Relaxed crystal structures

Ag2Ta4O11 (C2), relaxed in r2SCAN:
{"group": "C2", "cell": {"a": 6.465, "b": 10.435, "c": 6.572, "beta": 110.98}, "sites": [["Ag", "2a", 0, 0, 0], ["Ag", "2a", 0, 0.3172, 0], ["Ta", "2a", 0, 0.6605, 0], ["Ta", "2b", 0, 0.1357, 0.5], ["Ta", "2b", 0, 0.5041, 0.5], ["Ta", "2b", 0, 0.8162, 0.5], ["O", "2b", 0, 0.3254, 0.5], ["O", "4c", 0.0616, 0.7972, 0.819], ["O", "4c", 0.065, 0.5281, 0.8124], ["O", "4c", 0.1784, 0.9687, 0.4842], ["O", "4c", 0.1786, 0.1454, 0.8142], ["O", "4c", 0.2138, 0.6777, 0.5531]]}

AgIO3 (Pnma), relaxed in r2SCAN:
{"group": "Pnma", "cell": {"a": 6.498, "b": 7.817, "c": 6.062}, "sites": [["Ag", "4b", 0, 0, 0.5], ["I", "4c", 0.0118, 0.25, 0.9899], ["O", "4c", 0.108, 0.25, 0.27], ["O", "8d", 0.1641, 0.0763, 0.8692]]}

AgIO3 (I4/m), relaxed in r2SCAN:
{"group": "I4/m", "cell": {"a": 9.929, "c": 7.22}, "sites": [["Ag", "4d", 0, 0.5, 0.25], ["Ag", "4e", 0, 0, 0.1934], ["I", "8h", 0.2536, 0.2346, 0], ["O", "8h", 0.3832, 0.1037, 0], ["O", "16i", 0.1433, 0.1787, 0.1878]]}

AgIO3 (P213), relaxed in r2SCAN:
{"group": "P2_13", "cell": {"a": 6.888}, "sites": [["Ag", "4a", 0.088, 0.088, 0.088], ["I", "4a", 0.3881, 0.3881, 0.3881], ["O", "12b", 0.2756, 0.5961, 0.5076]]}

Ag2Ta4O11 (R32), relaxed in r2SCAN:
{"group": "R32", "cell": {"a": 6.191, "c": 18.835}, "sites": [["Ag", "6c", 0, 0, 0.3341], ["Ta", "3a", 0, 0, 0], ["Ta", "9e", 0.3645, 0, 0.5], ["O", "9e", 0.7537, 0, 0.5], ["O", "6c", 0, 0, 0.1873], ["O", "18f", 0.2751, 1.0504, 0.0649]]}

AgIO3 (R-3), relaxed in r2SCAN:
{"group": "R-3", "cell": {"a": 5.683, "c": 17.579}, "sites": [["Ag", "6c", 0, 0, 0.3429], ["I", "6c", 0, 0, 0.1256], ["O", "18f", 0.3681, 0.0538, 0.2529]]}

AgIO3 (P21/c), relaxed in r2SCAN:
{"group": "P2_1/n", "cell": {"a": 7.807, "b": 5.581, "c": 9.497, "beta": 129.96}, "sites": [["Ag", "4e", 0.2901, 0.2082, 0.2089], ["I", "4e", 0.225, 0.2056, 0.5608], ["O", "4e", 0.0603, 0.9741, 0.3857], ["O", "4e", 0.3983, 0.291, 0.5023], ["O", "4e", 0.4273, 0.0157, 0.758]]}

AgIO3 (P21/c), relaxed in r2SCAN:
{"group": "P2_1/c", "cell": {"a": 8.14, "b": 6.477, "c": 5.958, "beta": 94.53}, "sites": [["Ag", "4e", 0.8946, 0.0608, 0.2879], ["I", "4e", 0.6635, -0.0276, 0.7324], ["O", "4e", 0.6447, 0.1227, 0.4707], ["O", "4e", 0.719, 0.7249, 0.6199], ["O", "4e", 0.8697, 0.0637, 0.8293]]}

AgIO3 (C2), relaxed in PBEsol:
{"group": "C2", "cell": {"a": 6.604, "b": 6.586, "c": 7.737, "beta": 99.16}, "sites": [["Ag", "2a", 0, 0, 0], ["Ag", "2a", 0, 0.4381, 0], ["I", "4c", 0.2149, 0.2757, 0.6666], ["O", "4c", 0.0172, 0.4225, 0.3142], ["O", "4c", 0.0896, 0.9731, 0.3153], ["O", "4c", 0.2346, 0.7085, 0.0975]]}

AgIO3 (Pna21), relaxed in PBEsol:
{"group": "Pna2_1", "cell": {"a": 6.264, "b": 5.802, "c": 8.121}, "sites": [["Ag", "4a", 0.0221, 0.9964, 0.25], ["I", "4a", 0.4749, 0.0164, 0.0231], ["O", "4a", 0.3973, 0.1166, 0.2336], ["O", "4a", 0.6059, 0.2905, 0.9654], ["O", "4a", 0.7047, 0.8427, 0.0901]]}

AgIO3 (P212121), relaxed in PBEsol:
{"group": "P2_12_12_1", "cell": {"a": 5.71, "b": 6.145, "c": 8.619}, "sites": [["Ag", "4a", 0.2245, 0.0228, 0.2641], ["I", "4a", 0.2953, 0.4957, -0.0101], ["O", "4a", 0.3899, 0.4862, 0.1945], ["O", "4a", 0.4991, 0.708, 0.9196], ["O", "4a", 0.4765, 0.2692, 0.9147]]}

AgIO3 (P212121), relaxed in r2SCAN:
{"group": "P2_12_12_1", "cell": {"a": 5.746, "b": 6.266, "c": 8.756}, "sites": [["Ag", "4a", 0.2257, 0.049, 0.264], ["I", "4a", 0.2952, 0.4878, 0.9893], ["O", "4a", 0.3892, 0.4634, 0.188], ["O", "4a", 0.5063, 0.6851, 0.9238], ["O", "4a", 0.4484, 0.2579, 0.9099]]}

AgIO3 (Pnma), relaxed in r2SCAN:
{"group": "Pnma", "cell": {"a": 8.778, "b": 6.234, "c": 5.797}, "sites": [["Ag", "4c", 0.0128, 0.25, 0.2246], ["I", "4c", 0.262, 0.25, 0.7032], ["O", "4c", 0.0632, 0.25, 0.6116], ["O", "8d", 0.1659, 0.5339, 0.0205]]}

AgTaO3 (R-3), relaxed in PBEsol:
{"group": "R-3", "cell": {"a": 5.335, "c": 16.236}, "sites": [["Ag", "6c", 0, 0, 0.3606], ["Ta", "6c", 0, 0, 0.1549], ["O", "18f", 0.3227, 0.05, 0.235]]}
